Relaxed structures from a DFT study of a single Co adatom on Ta(110) under 3% of biaxial tension

They can include metastable forms and reference structures, such as a clean host or a free molecule. Learned potentials proposed many of the starting structures, and made any amorphous part.

A clean slab (Ta64), relaxed in r2SCAN+rVV10 with the first 32 atoms held:
64
Lattice="11.7538 0 0 -3.9179 11.0816 0 0 0 22.5" pbc="T T F"
Ta 0 0 2
Ta 2.938 0 2
Ta 5.877 0 2
Ta 8.815 0 2
Ta -0.98 2.77 2
Ta 1.959 2.77 2
Ta 4.897 2.77 2
Ta 7.836 2.77 2
Ta -1.959 5.541 2
Ta 0.98 5.541 2
Ta 3.918 5.541 2
Ta 6.856 5.541 2
Ta -2.939 8.311 2
Ta 0 8.311 2
Ta 2.938 8.311 2
Ta 5.877 8.311 2
Ta 0.979 1.385 4.329
Ta 3.918 1.385 4.329
Ta 6.856 1.385 4.329
Ta 9.795 1.385 4.329
Ta 0 4.156 4.329
Ta 2.938 4.156 4.329
Ta 5.877 4.156 4.329
Ta 8.815 4.156 4.329
Ta -0.98 6.926 4.329
Ta 1.959 6.926 4.329
Ta 4.897 6.926 4.329
Ta 7.836 6.926 4.329
Ta -1.959 9.696 4.329
Ta 0.98 9.696 4.329
Ta 3.918 9.696 4.329
Ta 6.856 9.696 4.329
Ta 0 0 6.581
Ta 2.938 0 6.581
Ta 5.877 0 6.581
Ta 8.815 0 6.581
Ta -0.98 2.77 6.581
Ta 1.959 2.77 6.581
Ta 4.897 2.77 6.581
Ta 7.836 2.77 6.581
Ta -1.959 5.541 6.581
Ta 0.98 5.541 6.581
Ta 3.918 5.541 6.581
Ta 6.856 5.541 6.581
Ta -2.939 8.311 6.581
Ta 0 8.311 6.581
Ta 2.938 8.311 6.581
Ta 5.877 8.311 6.581
Ta 0.979 1.385 8.723
Ta 3.918 1.385 8.723
Ta 6.856 1.385 8.723
Ta 9.795 1.385 8.723
Ta 0 4.156 8.723
Ta 2.938 4.156 8.723
Ta 5.877 4.156 8.723
Ta 8.815 4.156 8.723
Ta -0.98 6.926 8.723
Ta 1.959 6.926 8.723
Ta 4.897 6.926 8.723
Ta 7.836 6.926 8.723
Ta -1.959 9.696 8.723
Ta 0.98 9.696 8.723
Ta 3.918 9.696 8.723
Ta 6.856 9.696 8.723

A clean slab (Ta64), relaxed in PBEsol with the first 32 atoms held:
64
Lattice="11.7084 0 0 -3.9028 11.0388 0 0 0 22.4132" pbc="T T F"
Ta 0 0 1.992
Ta 2.927 0 1.992
Ta 5.854 0 1.992
Ta 8.781 0 1.992
Ta -0.976 2.76 1.992
Ta 1.951 2.76 1.992
Ta 4.878 2.76 1.992
Ta 7.806 2.76 1.992
Ta -1.951 5.519 1.992
Ta 0.976 5.519 1.992
Ta 3.903 5.519 1.992
Ta 6.83 5.519 1.992
Ta -2.927 8.279 1.992
Ta 0 8.279 1.992
Ta 2.927 8.279 1.992
Ta 5.854 8.279 1.992
Ta 0.976 1.38 4.313
Ta 3.903 1.38 4.313
Ta 6.83 1.38 4.313
Ta 9.757 1.38 4.313
Ta 0 4.14 4.313
Ta 2.927 4.14 4.313
Ta 5.854 4.14 4.313
Ta 8.781 4.14 4.313
Ta -0.976 6.899 4.313
Ta 1.951 6.899 4.313
Ta 4.879 6.899 4.313
Ta 7.806 6.899 4.313
Ta -1.951 9.659 4.313
Ta 0.976 9.659 4.313
Ta 3.903 9.659 4.313
Ta 6.83 9.659 4.313
Ta 0 0 6.554
Ta 2.927 0 6.554
Ta 5.854 0 6.554
Ta 8.781 0 6.554
Ta -0.976 2.76 6.554
Ta 1.951 2.76 6.554
Ta 4.878 2.76 6.554
Ta 7.806 2.76 6.554
Ta -1.951 5.519 6.554
Ta 0.976 5.519 6.554
Ta 3.903 5.519 6.554
Ta 6.83 5.519 6.554
Ta -2.927 8.279 6.554
Ta 0 8.279 6.554
Ta 2.927 8.279 6.554
Ta 5.854 8.279 6.554
Ta 0.976 1.38 8.686
Ta 3.903 1.38 8.686
Ta 6.83 1.38 8.686
Ta 9.757 1.38 8.686
Ta 0 4.14 8.686
Ta 2.927 4.14 8.686
Ta 5.854 4.14 8.686
Ta 8.781 4.14 8.686
Ta -0.976 6.899 8.686
Ta 1.951 6.899 8.686
Ta 4.879 6.899 8.686
Ta 7.806 6.899 8.686
Ta -1.951 9.659 8.686
Ta 0.976 9.659 8.686
Ta 3.903 9.659 8.686
Ta 6.83 9.659 8.686

A clean slab (Ta64), relaxed in RPBE with the first 32 atoms held:
64
Lattice="11.9144 0 0 -3.9714 11.233 0 0 0 22.8073" pbc="T T F"
Ta 0 0 2.027
Ta 2.979 0 2.027
Ta 5.957 0 2.027
Ta 8.936 0 2.027
Ta -0.993 2.808 2.027
Ta 1.986 2.808 2.027
Ta 4.964 2.808 2.027
Ta 7.943 2.808 2.027
Ta -1.986 5.617 2.027
Ta 0.993 5.617 2.027
Ta 3.971 5.617 2.027
Ta 6.95 5.617 2.027
Ta -2.979 8.425 2.027
Ta 0 8.425 2.027
Ta 2.979 8.425 2.027
Ta 5.957 8.425 2.027
Ta 0.993 1.404 4.388
Ta 3.971 1.404 4.388
Ta 6.95 1.404 4.388
Ta 9.929 1.404 4.388
Ta 0 4.212 4.388
Ta 2.979 4.212 4.388
Ta 5.957 4.212 4.388
Ta 8.936 4.212 4.388
Ta -0.993 7.021 4.388
Ta 1.986 7.021 4.388
Ta 4.964 7.021 4.388
Ta 7.943 7.021 4.388
Ta -1.986 9.829 4.388
Ta 0.993 9.829 4.388
Ta 3.971 9.829 4.388
Ta 6.95 9.829 4.388
Ta 0 0 6.674
Ta 2.979 0 6.674
Ta 5.957 0 6.674
Ta 8.936 0 6.674
Ta -0.993 2.808 6.674
Ta 1.986 2.808 6.674
Ta 4.964 2.808 6.674
Ta 7.943 2.808 6.674
Ta -1.986 5.617 6.674
Ta 0.993 5.617 6.674
Ta 3.971 5.617 6.674
Ta 6.95 5.617 6.674
Ta -2.979 8.425 6.674
Ta 0 8.425 6.674
Ta 2.979 8.425 6.674
Ta 5.957 8.425 6.674
Ta 0.993 1.404 8.837
Ta 3.971 1.404 8.837
Ta 6.95 1.404 8.837
Ta 9.929 1.404 8.837
Ta 0 4.212 8.837
Ta 2.979 4.212 8.837
Ta 5.957 4.212 8.837
Ta 8.936 4.212 8.837
Ta -0.993 7.021 8.837
Ta 1.986 7.021 8.837
Ta 4.964 7.021 8.837
Ta 7.943 7.021 8.837
Ta -1.986 9.829 8.837
Ta 0.993 9.829 8.837
Ta 3.971 9.829 8.837
Ta 6.95 9.829 8.837
